Relaxed surfaces of SnZnIn2O6 (Ibca)

Miller indices refer to the conventional cell with roughly a = 10.0 Å, b = 10.0 Å, c = 10.0 Å. A slab's termination, or an adsorbate's site, needn't be the most stable one. Unless it was free, the lattice is the bulk crystal's, which may come from another functional.

A (111) slab (24 In, 72 O, 12 Sn and 12 Zn atoms), relaxed in r2SCAN:
120
Lattice="14.0868 0 0 -7.0485 12.2188 0 0 0 22.206" pbc="T T F"
O 1.637 0.855 7.132
O 12.479 0.943 7.162
O 6.946 10.297 7.203
O 0.225 3.977 7.513
O 1.648 6.914 7.613
O -3.647 9.953 7.637
O 3.508 10.355 7.585
O 8.844 0.801 7.74
O 3.144 4.119 7.739
O 8.975 7.242 7.675
O -1.915 7.288 7.665
O 0.187 10.181 7.681
Zn 1.691 2.692 8.04
In -0.247 5.939 8.003
In 1.972 9.05 7.991
Zn -1.819 9.344 8.043
Sn 7.036 12.174 8.025
In -1.422 2.83 8.113
O 5.445 5.343 8.111
Zn 5.29 9.56 8.141
In -3.85 12.008 8.093
In 8.528 9.295 8.242
In 10.801 0.092 8.278
Sn 3.42 6.021 8.283
Sn -3.523 6.179 8.319
Sn 0.102 12.14 8.319
In 7.28 6.224 8.449
Zn 8.816 2.66 8.534
In 4.915 3.218 8.459
O 6.646 2.031 8.555
O 8.952 4.706 8.563
O -2.101 4.797 8.662
O 3.885 7.953 8.693
O -1.818 11.621 8.689
O 3.48 1.695 9.046
O 10.859 2.186 9.07
O 6.682 8.261 9.057
O 0.064 1.743 9.216
O -5.536 11.285 9.22
O 5.493 11.342 9.253
O -0.001 6.275 10.097
O -1.613 9.006 10.068
O 1.563 9.032 10.091
O 3.298 5.818 10.317
O -3.61 6.409 10.331
O 0.361 12.06 10.341
O 8.886 8.818 10.541
O 10.211 0.017 10.617
O 8.638 2.725 10.576
O 5.099 3.395 10.585
O 7.265 6.036 10.577
O 1.983 3.264 10.746
In -1.525 11.032 10.846
In 6.725 1.925 10.935
In 9.019 4.845 10.917
Zn -1.801 5.31 10.931
In 3.307 7.953 10.869
Sn 3.512 2.001 11.103
Sn 10.555 2.001 11.103
Zn 5.312 5.349 11.105
Sn -0.013 8.11 11.103
Sn 7.031 8.11 11.103
Zn -5.338 10.872 11.101
In 0.298 2.077 11.271
In -3.332 8.268 11.337
Zn 1.775 10.911 11.274
In 5.042 11.376 11.288
In 1.499 5.189 11.36
O 5.04 0.738 11.46
O 1.924 0.607 11.621
O 12.472 1.277 11.63
O 10.899 3.985 11.589
O 6.796 10.185 11.629
O 5.175 7.403 11.665
O -0.387 4.161 11.865
O 3.584 9.812 11.875
O -3.323 10.403 11.889
O -1.588 7.189 12.115
O 1.588 7.215 12.138
O -0.025 9.946 12.109
O 6.959 2.259 12.99
O 5.511 4.935 12.986
O 8.568 4.879 12.953
O 10.251 1.816 13.136
O 7.379 7.96 13.149
O 3.543 2.307 13.16
O 1.793 4.6 13.517
O -3.91 8.268 13.513
O 2.075 11.424 13.544
O 5.11 11.515 13.643
In 2.108 0.784 13.747
Zn 12.294 1.342 13.672
O 0.377 1.972 13.651
In 6.782 9.997 13.757
In 10.309 3.91 13.928
Sn -0.127 4.081 13.887
Sn 3.497 10.042 13.887
Sn -3.446 10.2 13.923
In 5.533 6.925 13.964
In 8.445 1.172 14.093
In 3.824 4.213 14.112
Zn 8.772 6.661 14.065
O -5.471 10.878 14.095
Zn 5.332 1.31 14.166
Sn 7.025 4.047 14.181
Zn 1.794 6.877 14.163
In -1.997 7.171 14.215
In 0.222 10.282 14.203
O -1.821 3.201 14.466
O -0.212 6.04 14.525
O 1.889 8.933 14.541
O 5.087 8.979 14.531
O -3.169 12.102 14.467
O 10.554 5.866 14.621
O 3.621 6.268 14.569
O -1.673 9.307 14.593
O 6.798 0.026 14.693
O 8.631 3.059 15.044
O 7.116 5.924 15.003
O 5.387 3.147 15.074

A (111) slab with H added as an adsorbate (1 H, 24 In, 72 O, 12 Sn and 12 Zn atoms), relaxed in r2SCAN with the first 74 atoms held:
121
Lattice="14.0868 0 0 7.0383 12.2188 0 0 0 22.206" pbc="T T F"
O 1.637 0.855 5.882
O 12.479 0.943 5.912
O 6.946 10.297 5.953
O 14.312 3.977 6.263
O 17.594 10.355 6.335
O 15.734 6.914 6.363
O 8.975 7.242 6.425
O 12.172 7.288 6.415
O 10.44 9.953 6.387
O 14.273 10.181 6.431
O 8.844 0.801 6.49
O 3.144 4.119 6.489
In 16.059 9.05 6.741
Zn 1.691 2.692 6.79
In 13.84 5.939 6.753
Zn 12.267 9.344 6.793
In 10.237 12.008 6.843
Sn 7.036 12.174 6.775
In 12.665 2.83 6.863
O 5.445 5.343 6.861
Zn 19.377 9.56 6.891
In 10.801 0.092 7.028
Sn 17.507 6.021 7.033
In 8.528 9.295 6.992
Sn 10.564 6.179 7.069
Sn 14.189 12.14 7.069
In 4.915 3.218 7.209
In 7.28 6.224 7.199
O 6.646 2.031 7.305
Zn 8.816 2.66 7.284
O 8.952 4.706 7.313
O 11.986 4.797 7.412
O 17.972 7.953 7.443
O 12.269 11.621 7.439
O 3.48 1.695 7.796
O 10.859 2.186 7.82
O 6.682 8.261 7.807
O 14.151 1.743 7.966
O 8.551 11.285 7.97
O 19.58 11.342 8.003
O 14.086 6.275 8.847
O 12.473 9.006 8.818
O 15.65 9.032 8.841
O 17.385 5.818 9.067
O 10.477 6.409 9.081
O 14.448 12.06 9.091
O 8.638 2.725 9.326
O 5.099 3.395 9.335
O 7.265 6.036 9.327
O 8.886 8.818 9.291
O 10.211 0.017 9.367
O 1.983 3.264 9.496
In 17.394 7.953 9.619
In 12.562 11.032 9.596
In 6.725 1.925 9.685
In 9.019 4.845 9.667
Zn 12.286 5.31 9.681
Sn 3.512 2.001 9.853
Sn 10.555 2.001 9.853
Zn 5.312 5.349 9.855
Sn 7.031 8.11 9.853
Sn 14.074 8.11 9.853
Zn 8.749 10.872 9.851
In 14.385 2.077 10.021
Zn 15.862 10.911 10.024
In 19.129 11.376 10.038
In 15.586 5.189 10.11
In 10.754 8.268 10.087
O 5.04 0.738 10.21
O 10.899 3.985 10.339
O 1.924 0.607 10.371
O 12.472 1.277 10.38
O 5.175 7.403 10.415
O 6.796 10.185 10.379
O 13.7 4.162 10.63
O 17.691 9.802 10.641
O 10.763 10.407 10.653
O 12.502 7.179 10.872
O 15.681 7.214 10.897
O 14.051 9.941 10.868
O 6.969 2.227 11.737
O 8.531 4.929 11.738
O 5.568 4.983 11.772
O 10.245 1.831 11.895
O 3.567 2.318 11.915
O 7.359 7.899 11.937
O 10.185 8.264 12.24
O 15.895 4.607 12.271
O 16.14 11.424 12.251
Zn 12.312 1.345 12.426
O 14.469 1.978 12.409
O 19.195 11.528 12.406
In 2.111 0.789 12.5
In 6.784 10.027 12.518
Sn 13.973 4.075 12.648
In 5.446 6.995 12.626
In 10.33 3.91 12.676
Zn 8.889 6.74 12.664
Sn 17.576 10.063 12.65
Sn 10.647 10.21 12.686
In 8.465 1.147 12.855
Zn 5.326 1.281 12.937
Sn 7.03 3.969 12.862
In 3.827 4.213 12.862
Zn 15.865 6.886 12.917
O 8.628 10.876 12.863
In 12.124 7.171 12.97
In 14.299 10.276 12.958
O 12.269 3.2 13.23
O 10.919 12.124 13.239
O 13.892 6.033 13.304
O 3.628 6.265 13.342
O 15.975 8.939 13.309
O 19.187 8.995 13.298
O 10.557 5.871 13.365
O 12.405 9.301 13.367
O 6.811 0.031 13.48
O 8.625 3.073 13.79
O 5.412 3.167 13.83
O 7.087 5.901 13.871
H 7.054 5.841 14.832

A (111) slab with H added as an adsorbate (1 H, 24 In, 72 O, 12 Sn and 12 Zn atoms), relaxed in r2SCAN with the first 74 atoms held:
121
Lattice="14.0868 0 0 7.0383 12.2188 0 0 0 22.206" pbc="T T F"
O 1.637 0.855 5.882
O 12.479 0.943 5.912
O 6.946 10.297 5.953
O 14.312 3.977 6.263
O 17.594 10.355 6.335
O 15.734 6.914 6.363
O 8.975 7.242 6.425
O 12.172 7.288 6.415
O 10.44 9.953 6.387
O 14.273 10.181 6.431
O 8.844 0.801 6.49
O 3.144 4.119 6.489
In 16.059 9.05 6.741
Zn 1.691 2.692 6.79
In 13.84 5.939 6.753
Zn 12.267 9.344 6.793
In 10.237 12.008 6.843
Sn 7.036 12.174 6.775
In 12.665 2.83 6.863
O 5.445 5.343 6.861
Zn 19.377 9.56 6.891
In 10.801 0.092 7.028
Sn 17.507 6.021 7.033
In 8.528 9.295 6.992
Sn 10.564 6.179 7.069
Sn 14.189 12.14 7.069
In 4.915 3.218 7.209
In 7.28 6.224 7.199
O 6.646 2.031 7.305
Zn 8.816 2.66 7.284
O 8.952 4.706 7.313
O 11.986 4.797 7.412
O 17.972 7.953 7.443
O 12.269 11.621 7.439
O 3.48 1.695 7.796
O 10.859 2.186 7.82
O 6.682 8.261 7.807
O 14.151 1.743 7.966
O 8.551 11.285 7.97
O 19.58 11.342 8.003
O 14.086 6.275 8.847
O 12.473 9.006 8.818
O 15.65 9.032 8.841
O 17.385 5.818 9.067
O 10.477 6.409 9.081
O 14.448 12.06 9.091
O 8.638 2.725 9.326
O 5.099 3.395 9.335
O 7.265 6.036 9.327
O 8.886 8.818 9.291
O 10.211 0.017 9.367
O 1.983 3.264 9.496
In 17.394 7.953 9.619
In 12.562 11.032 9.596
In 6.725 1.925 9.685
In 9.019 4.845 9.667
Zn 12.286 5.31 9.681
Sn 3.512 2.001 9.853
Sn 10.555 2.001 9.853
Zn 5.312 5.349 9.855
Sn 7.031 8.11 9.853
Sn 14.074 8.11 9.853
Zn 8.749 10.872 9.851
In 14.385 2.077 10.021
Zn 15.862 10.911 10.024
In 19.129 11.376 10.038
In 15.586 5.189 10.11
In 10.754 8.268 10.087
O 5.04 0.738 10.21
O 10.899 3.985 10.339
O 1.924 0.607 10.371
O 12.472 1.277 10.38
O 5.175 7.403 10.415
O 6.796 10.185 10.379
O 13.695 4.163 10.63
O 17.666 9.814 10.639
O 10.766 10.358 10.701
O 12.493 7.177 10.88
O 15.669 7.215 10.899
O 14.048 9.94 10.871
O 7.002 2.328 11.73
O 5.552 4.96 11.747
O 8.7 5.003 11.757
O 10.247 1.795 11.88
O 3.559 2.312 11.918
O 7.354 8.002 11.897
O 15.891 4.61 12.269
O 10.205 8.129 12.344
O 16.142 11.436 12.297
Zn 12.322 1.333 12.425
O 14.455 1.97 12.419
O 19.187 11.529 12.404
In 2.111 0.781 12.505
In 6.755 10.034 12.515
In 10.321 3.851 12.606
Sn 13.978 4.071 12.646
In 5.516 6.954 12.711
Sn 17.568 10.052 12.65
Sn 10.613 10.179 12.731
In 8.433 1.184 12.838
Zn 8.692 6.779 12.767
Zn 5.307 1.325 12.942
Sn 7.045 4.08 12.948
In 3.84 4.218 12.856
Zn 15.903 6.896 12.913
O 8.612 10.859 12.872
In 12.199 7.244 12.97
In 14.304 10.31 12.955
O 12.249 3.214 13.216
O 10.908 12.109 13.239
O 13.88 6.029 13.32
O 3.631 6.267 13.332
O 15.96 8.941 13.307
O 19.164 8.991 13.296
O 6.782 0.062 13.441
O 12.412 9.329 13.392
O 10.711 5.788 13.669
O 8.665 3.093 13.787
O 5.413 3.171 13.833
O 7.143 5.964 13.758
H 10.825 5.543 14.597

A (111) slab (24 In, 72 O, 12 Sn and 12 Zn atoms), relaxed in HSE06+D4 with the first 74 atoms held:
120
Lattice="14.0868 0 0 7.0383 12.2188 0 0 0 22.206" pbc="T T F"
O 1.637 0.855 5.882
O 12.479 0.943 5.912
O 6.946 10.297 5.953
O 14.312 3.977 6.263
O 17.594 10.355 6.335
O 15.734 6.914 6.363
O 8.975 7.242 6.425
O 12.172 7.288 6.415
O 10.44 9.953 6.387
O 14.273 10.181 6.431
O 8.844 0.801 6.49
O 3.144 4.119 6.489
In 16.059 9.05 6.741
Zn 1.691 2.692 6.79
In 13.84 5.939 6.753
Zn 12.267 9.344 6.793
In 10.237 12.008 6.843
Sn 7.036 12.174 6.775
In 12.665 2.83 6.863
O 5.445 5.343 6.861
Zn 19.377 9.56 6.891
In 10.801 0.092 7.028
Sn 17.507 6.021 7.033
In 8.528 9.295 6.992
Sn 10.564 6.179 7.069
Sn 14.189 12.14 7.069
In 4.915 3.218 7.209
In 7.28 6.224 7.199
O 6.646 2.031 7.305
Zn 8.816 2.66 7.284
O 8.952 4.706 7.313
O 11.986 4.797 7.412
O 17.972 7.953 7.443
O 12.269 11.621 7.439
O 3.48 1.695 7.796
O 10.859 2.186 7.82
O 6.682 8.261 7.807
O 14.151 1.743 7.966
O 8.551 11.285 7.97
O 19.58 11.342 8.003
O 14.086 6.275 8.847
O 12.473 9.006 8.818
O 15.65 9.032 8.841
O 17.385 5.818 9.067
O 10.477 6.409 9.081
O 14.448 12.06 9.091
O 8.638 2.725 9.326
O 5.099 3.395 9.335
O 7.265 6.036 9.327
O 8.886 8.818 9.291
O 10.211 0.017 9.367
O 1.983 3.264 9.496
In 17.394 7.953 9.619
In 12.562 11.032 9.596
In 6.725 1.925 9.685
In 9.019 4.845 9.667
Zn 12.286 5.31 9.681
Sn 3.512 2.001 9.853
Sn 10.555 2.001 9.853
Zn 5.312 5.349 9.855
Sn 7.031 8.11 9.853
Sn 14.074 8.11 9.853
Zn 8.749 10.872 9.851
In 14.385 2.077 10.021
Zn 15.862 10.911 10.024
In 19.129 11.376 10.038
In 15.586 5.189 10.11
In 10.754 8.268 10.087
O 5.04 0.738 10.21
O 10.899 3.985 10.339
O 1.924 0.607 10.371
O 12.472 1.277 10.38
O 5.175 7.403 10.415
O 6.796 10.185 10.379
O 13.707 4.155 10.597
O 17.688 9.805 10.603
O 10.773 10.402 10.622
O 14.053 9.937 10.845
O 12.501 7.197 10.85
O 15.674 7.215 10.869
O 6.964 2.259 11.718
O 5.513 4.927 11.721
O 8.563 4.869 11.683
O 10.245 1.818 11.867
O 3.531 2.308 11.892
O 7.377 7.959 11.88
O 15.876 4.601 12.247
O 10.183 8.279 12.234
O 16.168 11.423 12.247
Zn 12.286 1.344 12.404
O 14.48 1.981 12.386
O 19.19 11.505 12.373
In 2.105 0.78 12.473
In 6.78 9.989 12.483
In 10.308 3.91 12.648
Sn 13.959 4.081 12.605
Sn 17.587 10.047 12.597
Sn 10.641 10.2 12.638
In 5.533 6.92 12.683
In 8.444 1.17 12.797
In 3.828 4.208 12.823
Zn 8.764 6.649 12.786
O 8.612 10.868 12.804
Zn 5.332 1.301 12.888
Sn 7.022 4.041 12.902
Zn 15.897 6.88 12.882
In 12.09 7.17 12.93
In 14.31 10.281 12.916
O 12.269 3.209 13.176
O 13.855 6.026 13.24
O 19.169 8.98 13.233
O 10.899 12.091 13.188
O 10.558 5.867 13.311
O 3.632 6.255 13.277
O 15.984 8.955 13.257
O 12.411 9.308 13.3
O 6.814 0.016 13.393
O 8.629 3.053 13.746
O 7.103 5.913 13.713
O 5.386 3.148 13.781

A (111) slab with H added as an adsorbate (1 H, 24 In, 72 O, 12 Sn and 12 Zn atoms), relaxed in HSE06+D4 with the first 74 atoms held:
121
Lattice="14.0868 0 0 7.0383 12.2188 0 0 0 22.206" pbc="T T F"
O 1.637 0.855 5.882
O 12.479 0.943 5.912
O 6.946 10.297 5.953
O 14.312 3.977 6.263
O 17.594 10.355 6.335
O 15.734 6.914 6.363
O 8.975 7.242 6.425
O 12.172 7.288 6.415
O 10.44 9.953 6.387
O 14.273 10.181 6.431
O 8.844 0.801 6.49
O 3.144 4.119 6.489
In 16.059 9.05 6.741
Zn 1.691 2.692 6.79
In 13.84 5.939 6.753
Zn 12.267 9.344 6.793
In 10.237 12.008 6.843
Sn 7.036 12.174 6.775
In 12.665 2.83 6.863
O 5.445 5.343 6.861
Zn 19.377 9.56 6.891
In 10.801 0.092 7.028
Sn 17.507 6.021 7.033
In 8.528 9.295 6.992
Sn 10.564 6.179 7.069
Sn 14.189 12.14 7.069
In 4.915 3.218 7.209
In 7.28 6.224 7.199
O 6.646 2.031 7.305
Zn 8.816 2.66 7.284
O 8.952 4.706 7.313
O 11.986 4.797 7.412
O 17.972 7.953 7.443
O 12.269 11.621 7.439
O 3.48 1.695 7.796
O 10.859 2.186 7.82
O 6.682 8.261 7.807
O 14.151 1.743 7.966
O 8.551 11.285 7.97
O 19.58 11.342 8.003
O 14.086 6.275 8.847
O 12.473 9.006 8.818
O 15.65 9.032 8.841
O 17.385 5.818 9.067
O 10.477 6.409 9.081
O 14.448 12.06 9.091
O 8.638 2.725 9.326
O 5.099 3.395 9.335
O 7.265 6.036 9.327
O 8.886 8.818 9.291
O 10.211 0.017 9.367
O 1.983 3.264 9.496
In 17.394 7.953 9.619
In 12.562 11.032 9.596
In 6.725 1.925 9.685
In 9.019 4.845 9.667
Zn 12.286 5.31 9.681
Sn 3.512 2.001 9.853
Sn 10.555 2.001 9.853
Zn 5.312 5.349 9.855
Sn 7.031 8.11 9.853
Sn 14.074 8.11 9.853
Zn 8.749 10.872 9.851
In 14.385 2.077 10.021
Zn 15.862 10.911 10.024
In 19.129 11.376 10.038
In 15.586 5.189 10.11
In 10.754 8.268 10.087
O 5.04 0.738 10.21
O 10.899 3.985 10.339
O 1.924 0.607 10.371
O 12.472 1.277 10.38
O 5.175 7.403 10.415
O 6.796 10.185 10.379
O 13.707 4.159 10.617
O 17.705 9.796 10.621
O 10.772 10.403 10.637
O 12.503 7.194 10.861
O 15.679 7.216 10.88
O 14.046 9.934 10.857
O 6.98 2.231 11.715
O 8.529 4.93 11.721
O 5.572 4.981 11.759
O 10.243 1.833 11.878
O 3.557 2.316 11.9
O 7.353 7.902 11.92
O 10.183 8.277 12.219
O 16.156 11.424 12.231
O 15.895 4.606 12.253
Zn 12.306 1.348 12.409
O 14.481 1.982 12.4
O 19.19 11.514 12.39
In 2.107 0.786 12.477
In 6.78 10.02 12.493
In 10.334 3.914 12.648
Sn 13.976 4.076 12.62
Zn 8.89 6.739 12.64
In 5.447 6.991 12.6
Sn 17.581 10.063 12.611
Sn 10.646 10.209 12.65
In 8.468 1.149 12.815
Sn 7.032 3.966 12.832
In 3.832 4.21 12.825
O 8.623 10.861 12.827
Zn 5.324 1.271 12.904
Zn 15.877 6.883 12.89
In 12.131 7.171 12.94
In 14.304 10.278 12.923
O 12.274 3.211 13.196
O 10.9 12.108 13.208
O 10.571 5.875 13.313
O 13.884 6.027 13.268
O 3.638 6.256 13.299
O 15.986 8.961 13.277
O 19.18 8.995 13.256
O 12.401 9.306 13.322
O 6.825 0.023 13.425
O 8.627 3.073 13.745
O 5.414 3.168 13.785
O 7.081 5.895 13.839
H 7.041 5.836 14.797
